Relaxed structures from a DFT study of Sc on Ga's site at the intrinsic stacking fault on (111) in GaP (F-43m)

They can include metastable forms, forms that only their symmetry keeps from distorting, and reference structures, such as a clean host or a free molecule. Many lattices were held, and may come from another functional. Learned potentials proposed many of the starting structures, and made any amorphous part.

A periodic cell with the fault and a point defect at one site (95 Ga, 96 P and 1 Sc atoms), relaxed in r2SCAN:
192
Lattice="11.5961 -6.695 0 0 13.3901 0 0 0 25.2799" pbc="T T T"
Ga 3.887 -0.012 0.027
Ga 1.933 3.371 0.027
Ga 11.576 6.683 0.026
P 5.801 -3.348 2.356
P 9.664 -3.348 2.351
P 3.881 -0.009 2.384
P 7.733 -0.002 2.355
P 5.798 3.347 2.352
P 9.661 3.347 2.355
P 1.933 3.365 2.384
P 0.001 6.698 2.356
P 3.865 6.698 2.355
P 7.729 6.693 2.355
P 11.581 6.686 2.384
P 1.933 10.042 2.352
Ga 7.733 -4.465 3.142
Ga 11.594 -4.462 3.147
Ga 9.666 -1.116 3.142
Ga 3.868 2.233 3.147
Ga 7.73 2.23 3.142
Ga 5.796 5.579 3.142
Ga -0.001 8.929 3.142
Ga 3.866 8.929 3.142
Ga 1.933 12.271 3.147
Ga 5.811 -1.123 3.16
Ga 1.933 5.593 3.16
Ga 9.651 5.572 3.16
P 7.732 -4.464 5.508
P 5.804 -1.119 5.521
P 9.665 -1.116 5.508
P -0.001 2.232 5.513
P 3.866 2.232 5.513
P 7.73 2.231 5.508
P 1.933 5.585 5.522
P 5.797 5.579 5.508
P 9.658 5.576 5.521
P 0 8.927 5.509
P 3.866 8.927 5.508
P 1.933 12.273 5.513
Ga 9.662 -5.579 6.299
Ga 3.866 -2.232 6.299
Ga 7.736 -2.234 6.302
Ga 1.933 1.116 6.297
Ga 5.799 1.115 6.299
Ga 9.663 1.116 6.295
Ga 0 4.464 6.299
Ga 3.866 4.464 6.299
Ga 7.726 4.46 6.302
Ga 1.933 7.816 6.302
Ga 5.798 7.811 6.295
Ga -0.001 11.157 6.299
P 9.663 -5.579 8.663
P 3.865 -2.232 8.663
P 7.733 -2.233 8.665
P 1.933 1.116 8.662
P 5.798 1.116 8.663
P 9.663 1.116 8.659
P 0 4.463 8.663
P 3.866 4.463 8.663
P 7.729 4.462 8.665
P 1.933 7.813 8.665
P 5.798 7.81 8.659
P 0 11.158 8.663
Ga 5.798 -3.349 9.452
Ga 9.664 -3.348 9.457
Ga 0 0 9.454
Ga 3.866 0 9.454
Ga 7.732 0 9.453
Ga 1.933 3.347 9.454
Ga 5.797 3.347 9.458
Ga 9.664 3.347 9.453
Ga -0.001 6.695 9.453
Ga 3.866 6.695 9.453
Ga 7.73 6.695 9.453
Ga 1.933 10.043 9.457
P 9.663 -3.347 11.832
P 0.001 0 11.83
P 3.865 0 11.83
P 7.731 0.002 11.828
P 11.594 -0.001 11.828
P 1.933 3.347 11.83
P 5.799 3.348 11.832
P 9.665 3.346 11.829
P 3.868 6.694 11.829
P 7.731 6.697 11.828
P 1.933 10.041 11.832
P 5.797 10.041 11.828
Ga 9.664 -5.579 12.624
Ga 3.866 -2.232 12.624
Ga 7.727 -2.23 12.62
Ga 1.933 1.116 12.627
Ga 5.798 1.115 12.623
Ga 9.663 1.116 12.627
Ga 0 4.463 12.624
Ga 3.865 4.463 12.624
Ga 7.735 4.465 12.62
Ga 1.933 7.806 12.62
Ga 5.798 7.811 12.626
Ga 0 11.158 12.624
P 9.664 -5.577 14.999
P 3.865 -2.232 14.998
P 7.723 -2.226 14.994
P 1.933 1.116 15.003
P 5.799 1.117 14.998
P 9.664 1.116 15.003
P -0.001 4.463 14.999
P 3.867 4.463 14.998
P 7.741 4.469 14.993
P 1.934 7.801 14.994
P 5.799 7.811 15.003
P 0.002 11.158 14.999
Ga 5.796 -3.347 15.792
Ga 9.654 -3.341 15.774
Ga 0 0 15.792
Ga 3.867 0 15.79
Ga 7.73 0.003 15.791
Ga 1.933 3.35 15.791
Ga 9.668 3.348 15.791
Ga 5.81 3.354 15.772
Ga 0 6.693 15.792
Ga 3.868 6.692 15.791
Ga 7.734 6.698 15.791
Ga 1.934 10.031 15.774
P 9.645 -3.336 18.133
P 5.818 3.359 18.131
P 1.933 10.021 18.132
P 5.795 -3.346 18.157
P 0 0 18.156
P 3.866 0 18.154
P 7.729 0.003 18.157
P 1.933 3.348 18.155
P 9.667 3.349 18.157
P 0 6.692 18.158
P 3.867 6.692 18.157
P 7.733 6.698 18.157
Ga 7.728 -4.461 18.945
Ga 11.572 -4.449 18.913
Ga 5.798 -1.115 18.948
Ga 9.661 -1.113 18.945
Ga 3.891 2.246 18.91
Ga 7.735 2.234 18.945
Ga 1.934 5.578 18.948
Ga 5.802 5.582 18.945
Ga 9.664 5.58 18.949
Ga 0 8.923 18.945
Ga 3.866 8.923 18.945
Ga 1.934 12.246 18.912
P 11.48 -4.395 21.266
P 5.798 -1.115 21.316
P 9.646 -1.098 21.314
P 7.756 2.239 21.314
P 11.592 2.207 21.314
P 3.985 2.3 21.263
P 1.933 5.578 21.317
P 5.817 5.597 21.314
P 9.665 5.58 21.317
P 3.872 8.902 21.313
P 7.707 8.935 21.314
P 1.933 12.138 21.264
Ga 7.728 -2.229 22.108
Ga 11.574 -2.198 22.105
Sc 1.935 1.116 22.113
Ga 5.839 1.119 22.105
Ga 9.664 1.116 22.111
Ga 11.58 4.427 22.105
Ga 3.889 4.496 22.105
Ga 7.735 4.465 22.108
Ga 1.934 7.807 22.108
Ga 5.799 7.811 22.111
Ga 9.624 7.815 22.105
Ga 3.883 11.122 22.105
P 3.868 -2.233 24.477
P 7.731 -2.231 24.475
P 5.8 1.115 24.476
P 9.665 1.116 24.479
P 0.001 4.466 24.477
P 3.866 4.465 24.476
P 7.732 4.463 24.475
P 1.934 7.81 24.475
P 5.799 7.811 24.479
P 9.662 7.81 24.477
P -0.001 11.157 24.476
P 1.933 1.115 24.629
Ga 5.8 -3.348 25.268
Ga 9.664 -3.347 25.264
Ga 7.732 0 25.267
Ga 5.799 3.348 25.264
Ga 9.664 3.347 25.267
Ga 0.001 6.696 25.268
Ga 3.867 6.695 25.267
Ga 7.731 6.695 25.267
Ga 1.934 10.042 25.265

A periodic cell with the fault and a point defect at one site (95 Ga, 96 P and 1 Sc atoms), relaxed in r2SCAN:
192
Lattice="11.5961 -6.695 0 0 13.3901 0 0 0 25.2799" pbc="T T T"
P 5.797 -3.346 2.351
P 9.662 -3.345 2.353
P 3.867 0 2.353
P 7.73 0.001 2.353
P 5.798 3.349 2.352
P 9.662 3.347 2.353
P 1.933 3.35 2.353
P -0.001 6.694 2.352
P 3.864 6.695 2.353
P 7.729 6.695 2.353
P 1.934 10.042 2.353
P 0 0.001 2.506
Ga 7.729 -4.462 3.141
Ga 5.799 -1.115 3.143
Ga 9.662 -1.114 3.143
Ga 3.866 2.233 3.141
Ga 7.73 2.232 3.144
Ga 1.933 5.581 3.144
Ga 5.797 5.581 3.144
Ga 0 8.926 3.141
Ga 3.865 8.926 3.143
Ga 1.953 -1.127 3.182
Ga 0 2.257 3.182
Ga 9.642 5.568 3.182
P 7.73 -4.462 5.508
P 1.948 -1.124 5.539
P 5.799 -1.116 5.511
P 9.663 -1.112 5.511
P 3.865 2.233 5.508
P 7.727 2.232 5.511
P -0.001 2.25 5.54
P 1.931 5.583 5.511
P 5.795 5.578 5.511
P 9.648 5.571 5.54
P -0.001 8.928 5.508
P 3.867 8.927 5.511
Ga 9.661 -5.577 6.302
Ga 3.877 -2.238 6.315
Ga 7.733 -2.23 6.298
Ga 1.935 1.118 6.302
Ga 5.796 1.115 6.298
Ga 9.661 1.119 6.298
Ga -0.001 4.479 6.315
Ga 3.862 4.465 6.298
Ga 7.718 4.458 6.316
Ga 1.934 7.814 6.298
Ga 5.799 7.81 6.297
Ga 0 11.157 6.302
P 9.662 -5.577 8.666
P 3.87 -2.234 8.675
P 7.731 -2.231 8.663
P 1.933 1.118 8.667
P 5.797 1.116 8.664
P 9.663 1.118 8.664
P -0.001 4.471 8.676
P 3.864 4.464 8.663
P 7.724 4.461 8.676
P 1.932 7.813 8.663
P 5.798 7.811 8.663
P -0.001 11.158 8.667
Ga 5.802 -3.349 9.462
Ga 9.662 -3.345 9.459
Ga -0.001 0.001 9.457
Ga 3.866 0.001 9.459
Ga 7.73 0.001 9.456
Ga 1.932 3.35 9.459
Ga 5.793 3.346 9.463
Ga 9.662 3.348 9.459
Ga -0.001 6.702 9.463
Ga 3.865 6.696 9.456
Ga 7.729 6.696 9.458
Ga 1.933 10.043 9.459
P 5.8 -3.348 11.836
P 9.662 -3.347 11.834
P 0 0.001 11.833
P 3.865 0.002 11.834
P 7.73 0.001 11.832
P 1.933 3.348 11.834
P 5.796 3.347 11.837
P 9.664 3.348 11.834
P -0.001 6.698 11.837
P 3.865 6.696 11.832
P 7.73 6.697 11.834
P 1.932 10.043 11.834
Ga 9.663 -5.578 12.629
Ga 3.865 -2.231 12.625
Ga 7.731 -2.23 12.629
Ga 1.932 1.117 12.629
Ga 5.798 1.116 12.63
Ga 9.661 1.117 12.63
Ga -0.001 4.464 12.625
Ga 3.864 4.465 12.63
Ga 7.731 4.465 12.625
Ga 1.933 7.812 12.63
Ga 5.797 7.811 12.629
Ga 0 11.16 12.629
P 9.664 -5.578 15.004
P 3.863 -2.229 14.999
P 7.731 -2.23 15.004
P 1.933 1.117 15.005
P 5.799 1.117 15.005
P 9.663 1.117 15.005
P 0.001 4.462 14.999
P 3.866 4.465 15.005
P 7.734 4.466 14.999
P 1.934 7.812 15.005
P 5.798 7.812 15.004
P 0 11.16 15.004
Ga 5.795 -3.344 15.788
Ga 9.665 -3.346 15.792
Ga 0.001 0.001 15.796
Ga 3.866 0.002 15.792
Ga 7.731 0.001 15.796
Ga 1.933 3.35 15.792
Ga 9.664 3.349 15.792
Ga 5.803 3.351 15.788
Ga 0.001 6.692 15.788
Ga 3.866 6.697 15.796
Ga 7.731 6.697 15.792
Ga 1.934 10.044 15.792
P 5.79 -3.342 18.15
P 9.663 -3.348 18.155
P 0.001 0 18.161
P 3.866 0.001 18.156
P 7.731 0.001 18.161
P 1.934 3.347 18.156
P 9.665 3.347 18.156
P 5.807 3.353 18.15
P 0 6.685 18.15
P 3.865 6.695 18.161
P 7.731 6.696 18.155
P 1.932 10.042 18.156
Ga 7.722 -4.457 18.928
Ga 1.935 -1.117 18.947
Ga 5.797 -1.113 18.947
Ga 9.663 -1.118 18.947
Ga 0.001 2.233 18.946
Ga 3.876 2.238 18.929
Ga 7.734 2.233 18.947
Ga 1.934 5.577 18.947
Ga 5.8 5.582 18.947
Ga 9.663 5.579 18.946
Ga 0.001 8.915 18.929
Ga 3.863 8.927 18.947
P 7.712 -4.453 21.287
P 1.934 -1.116 21.313
P 5.796 -1.114 21.314
P 9.663 -1.119 21.314
P 0.001 2.231 21.312
P 3.885 2.243 21.287
P 7.734 2.233 21.314
P 1.933 5.576 21.314
P 5.801 5.581 21.314
P 9.664 5.578 21.312
P 0 8.905 21.288
P 3.863 8.927 21.314
Ga 9.639 -5.565 22.069
Ga 3.865 -2.232 22.106
Ga 7.728 -2.23 22.102
Ga 1.959 1.13 22.069
Ga 5.802 1.117 22.102
Ga 9.663 1.112 22.102
Ga 0 4.462 22.105
Ga 3.868 4.466 22.102
Ga 7.732 4.464 22.105
Ga 1.934 7.807 22.102
Ga 5.795 7.812 22.102
Ga 0.001 11.129 22.069
P 9.546 -5.512 24.422
P 2.051 1.184 24.422
P 0 11.022 24.422
P 3.864 -2.231 24.474
P 7.712 -2.214 24.47
P 5.822 1.124 24.471
P 9.658 1.092 24.47
P 0 4.462 24.474
P 3.884 4.481 24.47
P 7.732 4.464 24.474
P 1.938 7.786 24.47
P 5.775 7.819 24.47
Ga 5.795 -3.345 25.264
Ga 9.64 -3.314 25.261
Sc 0.001 0 25.269
Ga 3.907 0.004 25.261
Ga 7.731 0 25.265
Ga 9.646 3.311 25.261
Ga 1.956 3.381 25.261
Ga 5.801 3.35 25.264
Ga 0 6.691 25.264
Ga 3.866 6.695 25.265
Ga 7.69 6.699 25.261
Ga 1.95 10.005 25.262
